Relaxed structures: InOBr on ZrS2

In the stack, the two sheets are strained by up to about 3% to share a cell.

The stack (Br12In12O12S16Zr8), relaxed in r2SCAN+rVV10:
60
Lattice="7.3116 0 0 -3.6558 12.4644 0 0 0 26.1393" pbc="T T F"
S -0.002 2.087 6.974
S 3.654 2.087 6.974
S 1.825 5.201 6.974
S 5.481 5.201 6.974
S -0.002 8.322 6.98
S 3.654 8.322 6.98
S -1.831 11.43 6.978
S 1.824 11.43 6.978
Zr -0.001 0 8.439
Zr 3.655 0 8.439
Zr 1.828 3.117 8.437
Zr 5.484 3.117 8.437
Zr 0 6.231 8.439
Zr 3.655 6.231 8.439
Zr -1.828 9.347 8.449
Zr 1.828 9.347 8.449
S 1.825 1.035 9.896
S 5.481 1.035 9.896
S 0.002 4.147 9.905
S 3.657 4.147 9.905
S -1.83 7.256 9.903
S 1.826 7.256 9.903
S -0.001 10.381 9.918
S 3.655 10.381 9.918
Br 2.144 0.16 13.27
Br 5.8 0.16 13.27
Br 2.129 4.327 13.257
Br 5.785 4.327 13.257
Br -1.512 8.488 13.265
Br 2.144 8.488 13.265
In 0.313 0.169 15.222
In 3.968 0.169 15.222
In 0.31 4.326 15.216
In 3.966 4.326 15.216
In 0.311 8.48 15.219
In 3.967 8.48 15.219
O 0.311 2.248 15.848
O 3.966 2.248 15.848
O 0.31 6.403 15.85
O 3.966 6.403 15.85
O 0.312 10.557 15.852
O 3.968 10.557 15.852
O 2.139 0.171 16.523
O 5.795 0.171 16.524
O 2.139 4.324 16.519
O 5.795 4.324 16.519
O -1.518 8.48 16.521
O 2.138 8.48 16.521
In 2.138 2.248 17.152
In 5.794 2.248 17.152
In -1.518 6.403 17.152
In 2.138 6.403 17.152
In -1.517 10.557 17.153
In 2.139 10.557 17.153
Br 0.311 2.247 19.106
Br 3.967 2.247 19.106
Br 0.311 6.402 19.107
Br 3.967 6.402 19.107
Br 0.31 10.557 19.107
Br 3.965 10.557 19.107
